Relaxed surfaces of GeCo3Fe (R3m)

Miller indices refer to the conventional cell with roughly a = 4.0 Å, c = 12.3 Å. A slab's termination, or an adsorbate's site, needn't be the most stable one. Unless it was free, the lattice is the bulk crystal's, which may come from another functional.

A (01-15) slab (18 Co, 6 Fe and 6 Ge atoms, net moment 47.5 μB), relaxed in r2SCAN with the first 10 atoms held:
30
Lattice="3.9961 0 0 1.998 7.1096 0 0 0 24.2926" pbc="T T F"
Fe 3.996 1.516 11.117
Co 1.998 2.941 11.121
Ge 1.998 5.802 11.145
Co 1.998 0.12 11.153
Co 3.996 4.384 11.151
Co 3.996 0.133 13.144
Fe 3.996 5.818 13.14
Co 1.998 1.577 13.174
Ge 3.996 2.994 13.168
Co 1.998 4.422 13.176
Ge 3.996 4.269 6.938
Fe 3.996 7.091 7.078
Co 3.996 1.483 7.204
Co 1.998 2.855 7.165
Co 1.998 5.723 7.155
Co 3.996 0.077 9.107
Ge 1.998 1.509 9.127
Co 3.996 2.961 9.146
Fe 1.998 4.328 9.08
Co 3.996 5.743 9.082
Ge 1.998 0.18 15.204
Co 3.996 1.608 15.205
Fe 1.998 3.038 15.175
Co 3.996 4.444 15.17
Co 1.998 5.848 15.209
Co 1.998 1.679 17.142
Co 3.996 3.025 17.134
Co 3.996 5.842 17.133
Fe 3.996 0.173 17.166
Ge 1.998 4.464 17.393

A (11-20) slab (18 Co, 6 Fe and 6 Ge atoms, net moment 47.5 μB), relaxed in r2SCAN:
30
Lattice="4.7541 0 0 1.3952 6.0517 0 0 0 24.1301" pbc="T T F"
Ge 1.446 6.048 6.885
Co 4.386 2.407 7.133
Co 1.756 3.623 7.141
Fe 3.916 4.827 7.082
Co 2.209 1.238 7.165
Co 3.49 0.598 9.045
Co 2.69 5.461 9.037
Fe 0.875 1.803 9.075
Ge 3.09 3.03 9.076
Co 5.228 4.251 9.06
Ge 0.009 0.002 11.056
Co 2.164 1.201 11.073
Co 4.374 2.429 11.067
Co 1.8 3.635 11.071
Fe 3.934 4.834 11.066
Co 3.479 0.609 13.059
Fe 0.86 1.808 13.064
Ge 3.084 3.028 13.074
Co 5.238 4.227 13.057
Co 2.694 5.455 13.063
Ge 0.015 0.004 15.054
Co 2.153 1.225 15.07
Co 4.369 2.435 15.093
Co 1.81 3.623 15.085
Fe 3.95 4.829 15.055
Co 3.435 0.597 16.989
Fe 0.841 1.801 17.048
Co 5.284 4.264 16.965
Co 2.706 5.433 16.997
Ge 3.125 3.022 17.245

A (0001) slab (9 Co, 3 Fe and 3 Ge atoms, net moment 23.6 μB), relaxed in r2SCAN with the first 5 atoms held:
15
Lattice="3.9961 0 0 -1.998 3.4607 0 0 0 25.7862" pbc="T T F"
Ge 0 2.307 11.227
Co 0 0 12.067
Fe 1.998 1.154 12.854
Co 0 2.307 13.691
Co 0 0 14.559
Ge 0 0 7.158
Co 1.998 1.154 7.988
Fe 0 2.307 8.559
Co 0 0 9.588
Co 1.998 1.154 10.405
Ge 1.998 1.154 15.349
Co 0 2.307 16.183
Fe 0 0 17.098
Co 1.998 1.154 17.811
Co 0 2.307 18.449

A (01-18) slab (24 Co, 8 Fe and 8 Ge atoms, net moment 63.2 μB), relaxed in r2SCAN with the first 16 atoms held:
40
Lattice="3.9961 0 0 0 10.1214 0 0 0 25.2325" pbc="T T F"
Fe 0 6.587 10.449
Co 1.998 7.982 10.738
Co 0 9.39 11.056
Ge 1.998 0.659 11.334
Co 0 2.056 11.627
Fe 1.998 3.431 11.87
Co 0 4.827 12.159
Co 1.998 6.235 12.477
Ge 0 7.625 12.755
Co 1.998 9.022 13.048
Fe 0 0.276 13.292
Co 1.998 1.671 13.581
Co 0 3.08 13.899
Ge 1.998 4.47 14.176
Co 0 5.867 14.469
Fe 1.998 7.242 14.713
Ge 0 0.105 7.123
Co 1.998 1.483 7.474
Fe 0 2.793 7.644
Co 1.998 4.209 8.041
Co 0 5.523 8.278
Ge 1.998 6.975 8.369
Co 0 8.354 8.8
Fe 1.998 9.663 8.89
Co 0 1.028 9.367
Co 1.998 2.435 9.649
Ge 0 3.833 9.942
Co 1.998 5.24 10.244
Co 0 8.626 14.977
Co 1.998 9.98 15.301
Ge 0 1.262 15.565
Co 1.998 2.682 15.851
Fe 0 4.123 16.244
Co 1.998 5.548 16.47
Co 0 6.856 16.621
Ge 1.998 8.197 17.204
Co 0 9.557 17.18
Fe 1.998 0.833 17.484
Co 0 2.231 17.754
Co 1.998 3.562 17.922
